Relaxed point defects in Ni3Si4 (R-3m)

Each is one defect in a periodic cell, named by the atoms that it adds and removes. Nearby atoms may have rearranged, and its site needn't be the most stable one. Unless it was free, the lattice is the bulk crystal's, which may come from another functional.

One interstitial Ni atom (Ni40Si52), relaxed in r2SCAN with the lattice free:
92
Lattice="-5.4379 -5.2326 7.9048 -7.2505 2.093 -7.9048 1.8126 -7.3256 -7.9048" pbc="T T T"
Ni -5.433 -5.225 -13.45
Si -5.434 -5.222 -11.135
Ni -7.252 -4.188 -10.278
Ni -3.616 -4.183 -10.27
Ni -5.437 -7.328 -10.244
Si -9.048 -9.413 -9.103
Si -7.252 -6.293 -9.118
Si -3.633 -6.274 -9.118
Si -0.011 -6.268 -9.099
Si -5.436 -3.158 -9.103
Ni -9.054 -7.324 -7.911
Ni -5.437 -7.328 -7.899
Ni -1.853 -7.303 -7.924
Ni -7.251 -4.237 -7.924
Ni -3.625 -4.198 -7.911
Ni -5.326 -1.114 -7.926
Ni -7.25 -0.003 -6.87
Si -0.123 -8.299 -6.789
Si -7.253 -2.241 -6.789
Si -7.243 -8.364 -6.718
Si -3.637 -8.374 -6.718
Si -9.073 -5.244 -6.722
Si -5.432 -5.246 -6.718
Si -1.814 -5.221 -6.722
Si -3.596 -2.111 -6.703
Ni -9.055 -7.328 -5.552
Ni -3.628 -4.194 -5.552
Ni -7.243 -10.465 -5.547
Ni -5.437 -7.328 -5.547
Ni -1.818 -7.324 -5.547
Ni -7.25 -4.196 -5.547
Ni -0.005 -4.189 -5.548
Ni -9.073 -1.051 -5.545
Ni -5.43 -1.057 -5.545
Si -9.059 -9.42 -4.677
Si -5.436 -9.416 -4.672
Si -1.814 -9.419 -4.677
Si -10.874 -6.288 -4.68
Si -7.246 -6.285 -4.672
Si -3.629 -6.283 -4.672
Si 0.002 -6.283 -4.678
Si -9.062 -3.14 -4.678
Si -5.437 -3.145 -4.677
Si -1.818 -3.14 -4.68
Si -3.626 -0.003 -4.678
Si -7.25 -0.003 -4.574
Si -7.245 -10.465 -3.236
Si -3.629 -10.463 -3.246
Si -9.056 -7.327 -3.246
Si -5.437 -7.328 -3.236
Si -1.816 -7.326 -3.236
Si -10.874 -4.19 -3.241
Si -7.249 -4.194 -3.236
Si -3.627 -4.195 -3.246
Si -0.001 -4.189 -3.241
Si -9.075 -1.053 -3.23
Si -5.427 -1.058 -3.23
Si -1.811 -1.048 -3.241
Ni -5.437 -9.418 -2.36
Ni -1.821 -9.417 -2.365
Ni -10.871 -6.286 -2.377
Ni -7.247 -6.283 -2.36
Ni -3.627 -6.284 -2.36
Ni -5.436 -3.152 -2.365
Ni -9.062 -3.145 -2.373
Ni -1.817 -3.143 -2.377
Ni -3.622 -0.001 -2.373
Si 0.001 -2.096 -1.294
Si -7.253 -8.374 -1.184
Si -3.623 -8.378 -1.184
Si -1.818 -5.252 -1.194
Si -9.044 -5.232 -1.194
Si -5.434 -5.232 -1.184
Si -7.238 -2.092 -1.213
Si -3.639 -2.088 -1.198
Ni -3.623 -12.432 -0.021
Ni -5.438 -9.404 -0.003
Ni -7.234 -6.29 -0.003
Ni -3.639 -6.291 -0.003
Ni -1.924 -3.206 -0.021
Ni -9.019 -3.119 -0.019
Ni -5.444 -3.137 -0.006
Si -10.748 -4.119 1.116
Si -3.625 -10.436 1.202
Si -5.437 -7.328 1.203
Si -7.236 -4.193 1.183
Si -3.652 -4.205 1.202
Ni -7.247 -6.277 2.356
Ni -3.621 -6.286 2.356
Ni -5.44 -3.136 2.353
Si -5.432 -5.231 3.224
Ni -5.435 -5.23 5.528
